Relaxed structures from a DFT study of the etch step *TiCl3 + HCl(g) → *TiCl3-Cl + H (on 1 O) (HCl splitting its H-Cl bond; once the site has reacted with 3 HCl) on bare anatase TiO2(101)

They can include metastable forms and reference structures, such as a clean host or a free molecule. Learned potentials proposed many of the starting structures, and made any amorphous part.

A slab (Cl4H4O96Ti48), relaxed in r2SCAN+rVV10 with the first 36 atoms held:
152
Lattice="11.3252 0 0 0 10.2475 0 0 0 30" pbc="T T F"
O 3.773 1.525 6
O 7.548 1.525 6
O 11.323 1.525 6
O 1.885 6.649 6
O 5.661 6.649 6
O 9.436 6.649 6
O 1.886 3.627 6.66
O 5.661 3.627 6.66
O 9.436 3.627 6.66
O 3.773 8.751 6.66
O 7.548 8.751 6.66
O 11.323 8.751 6.66
Ti 3.774 3.12 6.878
Ti 7.549 3.12 6.878
Ti 11.324 3.12 6.878
Ti 1.886 8.243 6.878
Ti 5.661 8.243 6.878
Ti 9.436 8.243 6.878
Ti 3.773 0.345 7.408
Ti 7.548 0.345 7.408
Ti 11.323 0.345 7.408
O 3.773 5.083 7.402
O 7.548 5.083 7.402
O 11.323 5.083 7.402
Ti 1.885 5.469 7.408
Ti 5.66 5.469 7.408
Ti 9.435 5.469 7.408
O 1.886 10.207 7.402
O 5.661 10.207 7.402
O 9.436 10.207 7.402
O 3.773 2.171 8.378
O 7.549 2.171 8.378
O 11.324 2.171 8.378
O 1.886 7.295 8.378
O 5.661 7.295 8.378
O 9.436 7.295 8.378
O 1.883 5.042 9.454
O 5.659 5.041 9.453
O 9.434 5.04 9.46
O 0.001 10.164 9.46
O 3.774 10.163 9.455
O 7.551 10.162 9.452
Ti 3.773 1.672 10.316
Ti 7.543 1.662 10.32
Ti 11.319 1.671 10.316
Ti 1.889 6.788 10.298
Ti 5.665 6.793 10.32
Ti 9.441 6.787 10.314
O 1.883 2.068 10.38
O 5.659 2.067 10.376
O 9.432 2.065 10.379
O 0 7.199 10.369
O 3.775 7.198 10.367
O 7.554 7.192 10.365
O 3.772 3.565 10.941
O 7.546 3.562 10.942
O 11.318 3.564 10.94
O 5.664 8.687 10.946
O 9.44 8.687 10.948
Ti 1.882 3.937 11.027
Ti 9.43 3.941 11.014
Ti 5.66 3.954 11.001
O 1.888 8.692 10.956
Ti 0.002 9.069 11.005
Ti 3.774 9.068 10.998
Ti 7.554 9.065 10.996
O 3.771 0.61 11.845
O 7.539 0.6 11.846
O 5.675 5.743 11.843
O 1.891 5.76 11.832
O 11.314 0.618 11.852
O 9.445 5.738 11.851
O 9.426 3.536 12.979
O 1.869 3.575 12.963
O 5.656 3.551 12.959
O 7.559 8.637 12.963
O 3.792 8.664 12.98
O 11.319 8.67 12.987
Ti 1.899 5.334 13.747
Ti 3.769 0.211 13.785
Ti 7.527 0.169 13.801
Ti 11.314 0.221 13.79
Ti 5.677 5.325 13.815
Ti 9.448 5.317 13.789
O 3.785 5.734 13.844
O 1.876 0.594 13.865
O 5.651 0.556 13.889
O 9.423 0.57 13.884
O 0.008 5.737 13.853
O 7.566 5.691 13.87
O 3.779 2.091 14.368
O 7.526 2.075 14.375
O 1.898 7.227 14.444
O 5.677 7.199 14.448
O 11.302 2.078 14.458
Ti 9.407 2.437 14.53
Ti 5.655 2.482 14.491
O 9.447 7.194 14.466
Ti 0.011 7.591 14.514
Ti 3.779 7.592 14.509
Ti 7.563 7.588 14.516
Ti 1.887 2.437 14.573
O 1.913 4.342 15.337
O 7.541 9.33 15.343
O 5.669 4.242 15.353
O 9.489 4.237 15.36
O 0.005 9.402 15.377
O 3.726 9.383 15.375
O 5.638 2.001 16.418
O 1.956 2.132 16.386
O 9.251 1.999 16.452
O 0.026 7.148 16.461
O 3.84 7.094 16.456
O 7.554 7.06 16.482
Ti 1.914 3.756 17.156
Ti 9.483 3.826 17.286
O 0.069 4.294 17.296
Ti 3.694 9.133 17.322
Ti 0.092 9.158 17.306
O 5.663 9.292 17.327
O 9.371 9.392 17.341
Ti 5.71 3.798 17.406
O 3.763 4.218 17.41
O 7.598 4.154 17.427
Ti 7.484 8.866 17.373
O 1.857 9.059 17.406
Ti 5.603 1.017 17.921
Ti 0.068 6.139 17.894
Ti 3.785 6.106 17.892
Ti 9.255 0.913 17.978
Ti 7.594 6.125 18.039
O 9.495 5.641 18.119
O 3.829 0.495 18.159
O 7.448 0.507 18.177
O 11.242 0.582 18.164
O 5.676 5.638 18.165
O 1.912 5.764 18.183
O 9.86 2.663 18.721
H 2.358 1.908 18.771
O 5.651 2.645 18.794
O 7.575 7.754 18.838
O 1.695 2.624 18.873
O 3.799 7.799 18.906
O 11.186 7.843 18.888
H 10.521 8.095 19.542
H 3.21 8.012 19.64
Ti 0.108 1.869 19.678
Cl 9.462 0.476 20.436
H 8.975 4.442 20.638
Cl 7.778 4.969 20.64
Cl 1.353 0.524 20.972
Cl 11.157 3.695 21.062

A slab (Cl4H4O96Ti48), relaxed in r2SCAN+rVV10 with the first 36 atoms held:
152
Lattice="11.3252 0 0 0 10.2475 0 0 0 30" pbc="T T F"
O 3.773 1.525 6
O 7.548 1.525 6
O 11.323 1.525 6
O 1.885 6.649 6
O 5.661 6.649 6
O 9.436 6.649 6
O 1.886 3.627 6.66
O 5.661 3.627 6.66
O 9.436 3.627 6.66
O 3.773 8.751 6.66
O 7.548 8.751 6.66
O 11.323 8.751 6.66
Ti 3.774 3.12 6.878
Ti 7.549 3.12 6.878
Ti 11.324 3.12 6.878
Ti 1.886 8.243 6.878
Ti 5.661 8.243 6.878
Ti 9.436 8.243 6.878
Ti 3.773 0.345 7.408
Ti 7.548 0.345 7.408
Ti 11.323 0.345 7.408
O 3.773 5.083 7.402
O 7.548 5.083 7.402
O 11.323 5.083 7.402
Ti 1.885 5.469 7.408
Ti 5.66 5.469 7.408
Ti 9.435 5.469 7.408
O 1.886 10.207 7.402
O 5.661 10.207 7.402
O 9.436 10.207 7.402
O 3.773 2.171 8.378
O 7.549 2.171 8.378
O 11.324 2.171 8.378
O 1.886 7.295 8.378
O 5.661 7.295 8.378
O 9.436 7.295 8.378
O 1.883 5.044 9.456
O 5.659 5.042 9.451
O 9.434 5.04 9.463
O 0 10.161 9.468
O 3.773 10.164 9.454
O 7.552 10.163 9.452
Ti 3.77 1.676 10.315
Ti 7.546 1.666 10.318
Ti 11.319 1.651 10.306
Ti 1.89 6.785 10.294
Ti 5.664 6.798 10.317
Ti 9.443 6.789 10.312
O 1.88 2.069 10.38
O 5.659 2.069 10.372
O 9.434 2.065 10.379
O 0 7.197 10.373
O 3.776 7.197 10.369
O 7.555 7.193 10.367
O 3.771 3.565 10.943
O 7.548 3.563 10.941
O 11.316 3.564 10.941
O 5.664 8.688 10.947
Ti 1.874 3.931 11.037
Ti 5.66 3.949 10.994
Ti 9.437 3.937 11.017
O 1.888 8.692 10.954
O 9.441 8.686 10.952
Ti 0.004 9.053 11.045
Ti 3.771 9.072 10.998
Ti 7.555 9.067 10.998
O 3.769 0.617 11.841
O 7.544 0.608 11.844
O 5.678 5.742 11.84
O 1.882 5.765 11.834
O 11.315 0.616 11.855
O 9.454 5.74 11.856
O 9.424 3.541 12.987
O 1.862 3.582 12.966
O 5.661 3.551 12.956
O 7.566 8.65 12.959
O 3.778 8.678 12.976
O 11.324 8.664 13.015
Ti 1.898 5.353 13.738
Ti 3.761 0.229 13.785
Ti 7.534 0.192 13.797
Ti 11.317 0.2 13.772
Ti 5.677 5.343 13.795
Ti 9.451 5.335 13.78
O 3.785 5.753 13.835
O 1.873 0.601 13.871
O 5.654 0.579 13.87
O 9.428 0.588 13.878
O 0.009 5.742 13.893
O 7.567 5.7 13.874
O 3.771 2.099 14.384
O 7.531 2.08 14.417
O 5.68 7.215 14.415
O 11.303 2.09 14.46
Ti 9.423 2.443 14.538
Ti 5.652 2.483 14.484
O 1.898 7.233 14.479
O 9.446 7.199 14.479
Ti 3.779 7.609 14.503
Ti 7.563 7.603 14.509
Ti 1.872 2.447 14.593
Ti 0.008 7.571 14.635
O 5.658 4.253 15.343
O 1.94 4.352 15.325
O 7.561 9.352 15.334
O 9.49 4.25 15.362
O 3.754 9.412 15.366
O 11.319 9.427 15.38
O 5.604 2.015 16.425
O 1.907 2.163 16.417
O 3.889 7.147 16.44
O 9.299 2.034 16.492
O 7.53 7.106 16.467
O 0.001 7.23 16.564
Ti 1.922 3.807 17.139
Ti 5.72 3.83 17.342
Ti 9.5 3.899 17.26
O 0.068 4.363 17.289
Ti 0.113 9.05 17.255
Ti 3.708 9.164 17.318
O 5.703 9.349 17.304
O 9.398 9.469 17.333
O 3.769 4.219 17.426
O 7.595 4.154 17.383
Ti 7.495 8.895 17.356
O 1.893 9.135 17.366
Ti 5.61 1.051 17.943
Ti 3.803 6.139 17.86
Ti 9.241 0.933 17.99
O 9.439 5.679 18.038
Ti 7.583 6.156 18.023
O 5.678 5.648 18.105
O 1.956 5.825 18.08
O 3.885 0.489 18.226
O 7.464 0.555 18.204
O 11.321 0.592 18.22
Ti 0.084 6.082 18.188
O 5.724 2.707 18.811
O 9.944 2.728 18.79
O 7.575 7.78 18.823
O 3.839 7.816 18.887
O 11.193 7.95 18.884
O 1.598 2.914 18.971
H 2.403 2.646 19.437
Ti 0.092 1.818 19.503
H 3.31 8.019 19.666
H 10.852 8.222 19.744
H 6.747 3.769 19.949
Cl 9.493 0.487 20.436
Cl 0 5.416 20.384
Cl 7.473 4.725 20.49
Cl 1.23 1.219 21.36

A slab (Cl4H4O96Ti48), relaxed in r2SCAN+rVV10 with the first 36 atoms held:
152
Lattice="11.3252 0 0 0 10.2475 0 0 0 30" pbc="T T F"
O 3.773 1.525 6
O 7.548 1.525 6
O 11.323 1.525 6
O 1.885 6.649 6
O 5.661 6.649 6
O 9.436 6.649 6
O 1.886 3.627 6.66
O 5.661 3.627 6.66
O 9.436 3.627 6.66
O 3.773 8.751 6.66
O 7.548 8.751 6.66
O 11.323 8.751 6.66
Ti 3.774 3.12 6.878
Ti 7.549 3.12 6.878
Ti 11.324 3.12 6.878
Ti 1.886 8.243 6.878
Ti 5.661 8.243 6.878
Ti 9.436 8.243 6.878
Ti 3.773 0.345 7.408
Ti 7.548 0.345 7.408
Ti 11.323 0.345 7.408
O 3.773 5.083 7.402
O 7.548 5.083 7.402
O 11.323 5.083 7.402
Ti 1.885 5.469 7.408
Ti 5.66 5.469 7.408
Ti 9.435 5.469 7.408
O 1.886 10.207 7.402
O 5.661 10.207 7.402
O 9.436 10.207 7.402
O 3.773 2.171 8.378
O 7.549 2.171 8.378
O 11.324 2.171 8.378
O 1.886 7.295 8.378
O 5.661 7.295 8.378
O 9.436 7.295 8.378
O 7.552 10.168 9.444
O 1.884 5.04 9.462
O 5.658 5.039 9.452
O 9.434 5.038 9.463
O 0 10.163 9.465
O 3.772 10.167 9.454
Ti 3.771 1.676 10.316
Ti 7.544 1.675 10.317
Ti 11.32 1.658 10.307
Ti 1.89 6.778 10.297
Ti 5.662 6.792 10.32
Ti 9.443 6.789 10.314
O 1.881 2.071 10.379
O 5.658 2.073 10.371
O 9.435 2.068 10.377
O 0.001 7.195 10.372
O 3.774 7.194 10.372
O 7.555 7.191 10.366
O 11.318 3.564 10.948
O 1.887 8.692 10.947
O 5.662 8.689 10.937
O 9.442 8.687 10.943
O 3.77 3.565 10.952
O 7.547 3.564 10.953
Ti 1.876 3.93 11.048
Ti 9.438 3.94 11.018
Ti 5.657 3.954 11.004
Ti 0.007 9.055 11.032
Ti 3.77 9.07 10.996
Ti 7.553 9.068 10.979
O 3.766 0.619 11.843
O 7.542 0.613 11.836
O 5.673 5.739 11.84
O 1.879 5.758 11.842
O 11.322 0.618 11.853
O 9.459 5.737 11.854
O 7.561 8.66 12.932
O 5.651 3.547 12.97
O 9.433 3.536 12.994
O 1.864 3.567 12.984
O 0.004 8.666 13.004
O 3.773 8.676 12.966
Ti 3.763 0.229 13.787
Ti 7.531 0.208 13.785
Ti 11.319 0.212 13.77
Ti 1.899 5.339 13.75
Ti 5.675 5.327 13.816
Ti 9.449 5.327 13.787
O 3.785 5.737 13.841
O 7.566 5.704 13.849
O 1.874 0.608 13.883
O 5.652 0.585 13.87
O 9.43 0.602 13.865
O 0.008 5.727 13.902
O 3.769 2.094 14.422
O 7.53 2.079 14.428
O 5.678 7.217 14.399
O 11.305 2.088 14.489
Ti 9.421 2.447 14.547
Ti 5.65 2.492 14.514
O 1.896 7.226 14.47
O 9.449 7.202 14.45
Ti 3.781 7.604 14.49
Ti 7.562 7.605 14.455
Ti 1.874 2.449 14.629
Ti 0.008 7.575 14.598
O 1.942 4.342 15.343
O 7.578 9.35 15.308
O 5.686 4.258 15.361
O 9.446 4.255 15.372
O 3.76 9.391 15.351
O 11.309 9.42 15.364
O 5.611 2.011 16.444
O 3.887 7.114 16.43
O 7.536 7.103 16.408
O 9.301 2.037 16.503
O 1.897 2.165 16.474
O 11.32 7.221 16.551
Ti 1.934 3.81 17.169
O 0.042 4.397 17.241
Ti 0.127 9.048 17.239
Ti 9.504 3.893 17.281
Ti 7.499 8.908 17.32
O 1.894 9.113 17.312
Ti 3.721 9.124 17.312
O 5.711 9.339 17.252
O 9.41 9.484 17.318
Ti 5.721 3.789 17.431
O 3.789 4.223 17.421
O 7.601 4.142 17.459
Ti 3.819 6.13 17.868
Ti 7.575 6.164 17.928
Ti 9.231 0.928 17.995
Ti 5.59 1.023 17.951
O 9.429 5.676 18.084
O 1.958 5.795 18.079
Ti 0.079 6.097 18.132
O 3.879 0.425 18.236
O 7.461 0.541 18.194
O 0.046 0.587 18.223
O 5.701 5.637 18.167
O 5.671 2.649 18.825
O 9.958 2.714 18.797
O 3.866 7.804 18.848
O 7.566 7.771 18.77
O 11.189 7.946 18.866
O 1.498 3.041 19.023
Ti 0.103 1.795 19.5
H 1.475 3.769 19.681
H 10.894 8.22 19.742
H 3.722 8.127 19.758
Cl 9.517 0.44 20.415
Cl 0.086 5.397 20.387
H 2.711 10.06 21.415
Cl 1.137 1.366 21.496
Cl 3.609 9.145 21.659

A slab (Cl4H4O96Ti48), relaxed in r2SCAN+rVV10 with the first 36 atoms held:
152
Lattice="11.3252 0 0 0 10.2475 0 0 0 30" pbc="T T F"
O 3.773 1.525 6
O 7.548 1.525 6
O 11.323 1.525 6
O 1.885 6.649 6
O 5.661 6.649 6
O 9.436 6.649 6
O 1.886 3.627 6.66
O 5.661 3.627 6.66
O 9.436 3.627 6.66
O 3.773 8.751 6.66
O 7.548 8.751 6.66
O 11.323 8.751 6.66
Ti 3.774 3.12 6.878
Ti 7.549 3.12 6.878
Ti 11.324 3.12 6.878
Ti 1.886 8.243 6.878
Ti 5.661 8.243 6.878
Ti 9.436 8.243 6.878
Ti 3.773 0.345 7.408
Ti 7.548 0.345 7.408
Ti 11.323 0.345 7.408
O 3.773 5.083 7.402
O 7.548 5.083 7.402
O 11.323 5.083 7.402
Ti 1.885 5.469 7.408
Ti 5.66 5.469 7.408
Ti 9.435 5.469 7.408
O 1.886 10.207 7.402
O 5.661 10.207 7.402
O 9.436 10.207 7.402
O 3.773 2.171 8.378
O 7.549 2.171 8.378
O 11.324 2.171 8.378
O 1.886 7.295 8.378
O 5.661 7.295 8.378
O 9.436 7.295 8.378
O 1.886 5.039 9.462
O 5.657 5.041 9.452
O 9.436 5.039 9.453
O 0 10.166 9.456
O 3.775 10.165 9.46
O 7.546 10.163 9.455
Ti 0.002 1.669 10.308
Ti 3.77 1.674 10.318
Ti 7.544 1.664 10.319
Ti 1.892 6.777 10.309
Ti 5.662 6.798 10.317
Ti 9.435 6.793 10.305
O 1.885 2.071 10.379
O 5.659 2.07 10.373
O 9.436 2.066 10.372
O -0.001 7.194 10.368
O 3.776 7.198 10.374
O 7.55 7.195 10.368
O 7.547 3.564 10.94
O 11.323 3.565 10.943
O 1.889 8.691 10.946
O 9.437 8.688 10.945
O 3.771 3.565 10.952
Ti 1.883 3.944 11.044
Ti 9.435 3.934 11.003
Ti 5.66 3.95 10.996
O 5.662 8.688 10.953
Ti 0.005 9.057 11.002
Ti 3.769 9.073 11.005
Ti 7.55 9.071 11.006
O 0.004 0.618 11.847
O 7.547 0.611 11.846
O 1.892 5.75 11.844
O 5.672 5.74 11.841
O 9.436 5.738 11.839
O 3.768 0.621 11.852
O 5.657 3.547 12.962
O 9.436 3.532 12.964
O 1.869 3.557 12.996
O 0.002 8.661 12.962
O 3.773 8.681 12.985
O 7.55 8.659 12.974
Ti 0.001 0.225 13.764
Ti 3.765 0.227 13.798
Ti 7.542 0.193 13.809
Ti 1.9 5.311 13.796
Ti 5.671 5.342 13.797
Ti 9.437 5.34 13.758
O 3.785 5.746 13.842
O 1.878 0.604 13.894
O 5.657 0.582 13.88
O 9.437 0.602 13.858
O 0.007 5.718 13.855
O 7.553 5.711 13.871
O 3.769 2.092 14.438
O 7.534 2.088 14.406
O 5.676 7.217 14.433
O 9.441 7.196 14.449
O 11.311 2.078 14.493
Ti 5.656 2.485 14.492
Ti 9.42 2.457 14.521
O 1.898 7.222 14.454
Ti 0.012 7.575 14.502
Ti 3.776 7.601 14.508
Ti 7.558 7.61 14.53
Ti 1.882 2.468 14.629
O 5.631 4.252 15.345
O 9.448 4.266 15.316
O 11.314 9.368 15.317
O 1.936 4.322 15.371
O 3.779 9.405 15.378
O 7.615 9.372 15.354
O 5.65 2.019 16.441
O 3.854 7.123 16.441
O 1.879 2.135 16.493
O 9.271 2.075 16.476
O 7.527 7.142 16.483
O 0.022 7.167 16.467
Ti 9.421 3.944 17.228
O 0.015 4.382 17.197
Ti 0.135 9.065 17.217
H 0.773 1.261 17.302
Ti 1.881 3.753 17.304
Ti 5.678 3.84 17.346
O 7.546 4.228 17.34
Ti 3.749 9.185 17.331
O 5.762 9.374 17.341
O 3.738 4.208 17.45
Ti 7.576 8.938 17.402
O 1.913 9.099 17.366
O 9.456 9.439 17.466
O 0.034 0.688 17.64
Ti 0.047 6.122 17.95
Ti 3.764 6.134 17.869
Ti 9.398 1.023 17.996
Ti 5.692 1.054 17.956
O 9.415 5.73 18.017
Ti 7.538 6.183 18.028
O 5.635 5.669 18.11
O 1.907 5.785 18.14
O 3.935 0.506 18.2
O 7.574 0.598 18.227
O 5.771 2.73 18.817
O 9.797 2.857 18.766
O 3.838 7.82 18.886
O 7.59 7.795 18.853
O 11.251 7.9 18.865
O 1.36 2.944 18.989
H 10.583 8.152 19.515
H 3.309 8.032 19.663
H 6.69 3.742 19.883
Ti 11.297 2.855 20.012
Cl 10.101 0.615 20.335
Cl 11.109 5.159 20.399
Cl 7.403 4.704 20.469
Cl 0.759 2.475 22.065

A slab (Cl4H4O96Ti48), relaxed in r2SCAN+rVV10 with the first 36 atoms held:
152
Lattice="11.3252 0 0 0 10.2475 0 0 0 30" pbc="T T F"
O 3.773 1.525 6
O 7.548 1.525 6
O 11.323 1.525 6
O 1.885 6.649 6
O 5.661 6.649 6
O 9.436 6.649 6
O 1.886 3.627 6.66
O 5.661 3.627 6.66
O 9.436 3.627 6.66
O 3.773 8.751 6.66
O 7.548 8.751 6.66
O 11.323 8.751 6.66
Ti 3.774 3.12 6.878
Ti 7.549 3.12 6.878
Ti 11.324 3.12 6.878
Ti 1.886 8.243 6.878
Ti 5.661 8.243 6.878
Ti 9.436 8.243 6.878
Ti 3.773 0.345 7.408
Ti 7.548 0.345 7.408
Ti 11.323 0.345 7.408
O 3.773 5.083 7.402
O 7.548 5.083 7.402
O 11.323 5.083 7.402
Ti 1.885 5.469 7.408
Ti 5.66 5.469 7.408
Ti 9.435 5.469 7.408
O 1.886 10.207 7.402
O 5.661 10.207 7.402
O 9.436 10.207 7.402
O 3.773 2.171 8.378
O 7.549 2.171 8.378
O 11.324 2.171 8.378
O 1.886 7.295 8.378
O 5.661 7.295 8.378
O 9.436 7.295 8.378
O 1.887 5.038 9.462
O 5.657 5.04 9.453
O 9.435 5.038 9.453
O 0 10.166 9.455
O 3.775 10.166 9.459
O 7.547 10.164 9.454
Ti 0.002 1.67 10.308
Ti 3.772 1.674 10.318
Ti 7.542 1.666 10.319
Ti 1.892 6.776 10.309
Ti 5.662 6.794 10.32
Ti 9.435 6.793 10.305
O 1.885 2.071 10.379
O 5.659 2.071 10.373
O 9.436 2.067 10.371
O -0.001 7.194 10.368
O 3.775 7.197 10.374
O 7.551 7.194 10.368
O 7.547 3.564 10.945
O 11.323 3.565 10.943
O 1.889 8.691 10.944
O 5.662 8.688 10.95
O 9.437 8.687 10.942
O 3.772 3.565 10.954
Ti 1.883 3.943 11.044
Ti 9.435 3.934 11.001
Ti 5.66 3.954 11.001
Ti 0.005 9.057 11.001
Ti 3.77 9.072 11.002
Ti 7.549 9.071 11.002
O 0.002 0.618 11.846
O 7.547 0.612 11.845
O 1.889 5.749 11.845
O 5.67 5.739 11.842
O 9.438 5.736 11.839
O 3.769 0.621 11.851
O 5.657 3.546 12.968
O 9.439 3.528 12.967
O 1.868 3.554 12.996
O 0.003 8.661 12.961
O 3.775 8.679 12.979
O 7.55 8.661 12.968
Ti 0 0.224 13.763
Ti 3.769 0.227 13.794
Ti 7.539 0.196 13.806
Ti 1.9 5.307 13.795
Ti 5.671 5.33 13.814
Ti 9.434 5.34 13.757
O 3.784 5.737 13.844
O 1.878 0.603 13.891
O 5.657 0.581 13.883
O 9.436 0.601 13.86
O 0.005 5.711 13.861
O 7.553 5.711 13.862
O 3.771 2.09 14.44
O 7.536 2.086 14.414
O 1.897 7.218 14.447
O 5.675 7.217 14.424
O 9.44 7.196 14.44
O 11.31 2.077 14.493
Ti 5.657 2.493 14.507
Ti 9.42 2.456 14.521
Ti 0.011 7.572 14.498
Ti 3.776 7.596 14.499
Ti 7.555 7.608 14.516
Ti 1.882 2.461 14.627
O 9.426 4.266 15.322
O 7.611 9.369 15.35
O 11.311 9.366 15.318
O 1.934 4.317 15.373
O 5.646 4.254 15.356
O 3.771 9.396 15.371
O 5.659 2.015 16.442
O 3.862 7.109 16.432
O 1.876 2.125 16.488
O 9.29 2.074 16.491
O 7.525 7.133 16.467
O 0.017 7.158 16.459
Ti 9.42 3.939 17.227
O 0.011 4.36 17.206
Ti 0.128 9.057 17.215
H 0.767 1.25 17.309
Ti 1.884 3.744 17.297
Ti 3.739 9.158 17.317
O 5.748 9.338 17.343
Ti 5.674 3.801 17.416
O 7.549 4.202 17.407
Ti 7.565 8.934 17.388
O 1.9 9.068 17.365
O 3.74 4.196 17.456
O 9.451 9.437 17.467
O 0.033 0.681 17.662
Ti 5.667 1.029 17.946
Ti 0.052 6.113 17.94
Ti 3.774 6.121 17.863
Ti 9.386 1.008 18.004
O 9.419 5.728 18.006
Ti 7.534 6.183 18.009
O 5.637 5.668 18.131
O 1.907 5.777 18.126
O 3.906 0.484 18.168
O 7.563 0.589 18.212
O 5.7 2.668 18.817
O 9.75 2.872 18.817
O 7.589 7.794 18.839
O 3.815 7.803 18.889
O 11.24 7.885 18.863
O 1.368 2.918 18.981
H 10.543 8.119 19.489
H 3.214 8.003 19.615
Ti 11.31 2.831 20.004
H 8.161 3.91 20.078
Cl 10.086 0.598 20.339
Cl 11.148 5.136 20.397
Cl 7.588 4.966 20.56
Cl 0.764 2.449 22.059

A slab (Cl4H4O96Ti48), relaxed in r2SCAN+rVV10 with the first 36 atoms held:
152
Lattice="11.3252 0 0 0 10.2475 0 0 0 30" pbc="T T F"
O 3.773 1.525 6
O 7.548 1.525 6
O 11.323 1.525 6
O 1.885 6.649 6
O 5.661 6.649 6
O 9.436 6.649 6
O 1.886 3.627 6.66
O 5.661 3.627 6.66
O 9.436 3.627 6.66
O 3.773 8.751 6.66
O 7.548 8.751 6.66
O 11.323 8.751 6.66
Ti 3.774 3.12 6.878
Ti 7.549 3.12 6.878
Ti 11.324 3.12 6.878
Ti 1.886 8.243 6.878
Ti 5.661 8.243 6.878
Ti 9.436 8.243 6.878
Ti 3.773 0.345 7.408
Ti 7.548 0.345 7.408
Ti 11.323 0.345 7.408
O 3.773 5.083 7.402
O 7.548 5.083 7.402
O 11.323 5.083 7.402
Ti 1.885 5.469 7.408
Ti 5.66 5.469 7.408
Ti 9.435 5.469 7.408
O 1.886 10.207 7.402
O 5.661 10.207 7.402
O 9.436 10.207 7.402
O 3.773 2.171 8.378
O 7.549 2.171 8.378
O 11.324 2.171 8.378
O 1.886 7.295 8.378
O 5.661 7.295 8.378
O 9.436 7.295 8.378
O 1.884 5.043 9.457
O 5.659 5.041 9.453
O 9.434 5.04 9.463
O 0 10.162 9.465
O 3.773 10.165 9.455
O 7.552 10.164 9.451
Ti 3.773 1.677 10.315
Ti 7.543 1.666 10.316
Ti 11.32 1.659 10.307
Ti 1.89 6.785 10.295
Ti 5.664 6.795 10.32
Ti 9.442 6.79 10.311
O 1.882 2.07 10.38
O 5.659 2.07 10.374
O 9.434 2.066 10.379
O 0 7.198 10.37
O 3.775 7.197 10.369
O 7.555 7.193 10.367
O 3.771 3.566 10.947
O 7.547 3.563 10.945
O 11.317 3.564 10.942
O 5.664 8.688 10.945
O 9.442 8.687 10.949
Ti 1.877 3.932 11.038
Ti 9.435 3.937 11.017
Ti 5.66 3.955 11.002
O 1.888 8.693 10.952
Ti 0.004 9.057 11.031
Ti 3.772 9.071 10.997
Ti 7.554 9.065 10.998
O 3.769 0.618 11.843
O 7.542 0.609 11.843
O 5.677 5.743 11.841
O 1.882 5.764 11.835
O 11.318 0.616 11.852
O 9.454 5.741 11.855
O 9.427 3.542 12.987
O 1.864 3.58 12.971
O 5.659 3.554 12.965
O 7.563 8.65 12.956
O 3.778 8.677 12.974
O 11.324 8.665 13.007
Ti 1.9 5.351 13.741
Ti 3.766 0.23 13.784
Ti 7.53 0.193 13.79
Ti 11.318 0.213 13.772
Ti 5.675 5.335 13.814
Ti 9.448 5.337 13.778
O 3.784 5.75 13.835
O 1.875 0.605 13.873
O 5.653 0.581 13.876
O 9.427 0.593 13.873
O 0.008 5.741 13.887
O 7.567 5.704 13.867
O 3.773 2.099 14.395
O 7.531 2.082 14.415
O 5.677 7.217 14.415
O 11.304 2.09 14.463
Ti 9.418 2.443 14.536
Ti 5.654 2.494 14.504
O 1.898 7.233 14.472
O 9.446 7.199 14.481
Ti 3.781 7.608 14.5
Ti 7.56 7.599 14.512
Ti 1.877 2.449 14.597
Ti 0.01 7.581 14.597
O 1.942 4.354 15.332
O 7.564 9.355 15.326
O 5.667 4.262 15.356
O 9.475 4.252 15.361
O 3.75 9.402 15.361
O 11.316 9.423 15.371
O 5.618 2.022 16.431
O 1.906 2.164 16.426
O 3.887 7.127 16.446
O 9.299 2.039 16.49
O 7.508 7.105 16.464
O 0.016 7.221 16.547
Ti 1.923 3.804 17.146
Ti 9.481 3.901 17.252
O 0.067 4.362 17.28
Ti 7.49 8.901 17.334
Ti 0.115 9.073 17.254
Ti 3.71 9.151 17.312
O 5.691 9.336 17.293
O 9.398 9.478 17.322
Ti 5.718 3.81 17.415
O 7.595 4.147 17.433
O 3.767 4.229 17.434
O 1.885 9.12 17.352
Ti 5.591 1.039 17.938
Ti 3.81 6.136 17.877
Ti 9.229 0.933 17.988
O 9.446 5.706 17.978
Ti 7.581 6.171 18.046
O 1.947 5.825 18.123
Ti 0.083 6.107 18.095
O 3.861 0.473 18.207
O 0.001 0.596 18.211
O 7.453 0.559 18.186
O 5.682 5.65 18.167
O 5.647 2.668 18.814
O 9.941 2.732 18.794
O 7.587 7.815 18.807
O 3.83 7.821 18.892
O 11.197 7.949 18.872
O 1.586 2.929 18.982
Ti 0.082 1.825 19.502
H 2.375 2.724 19.503
H 3.295 8.032 19.665
H 10.767 8.216 19.694
Cl 9.496 0.456 20.416
Cl 11.179 5.387 20.395
Cl 7.879 5.173 20.544
H 9.23 5.264 20.517
Cl 1.177 1.308 21.407
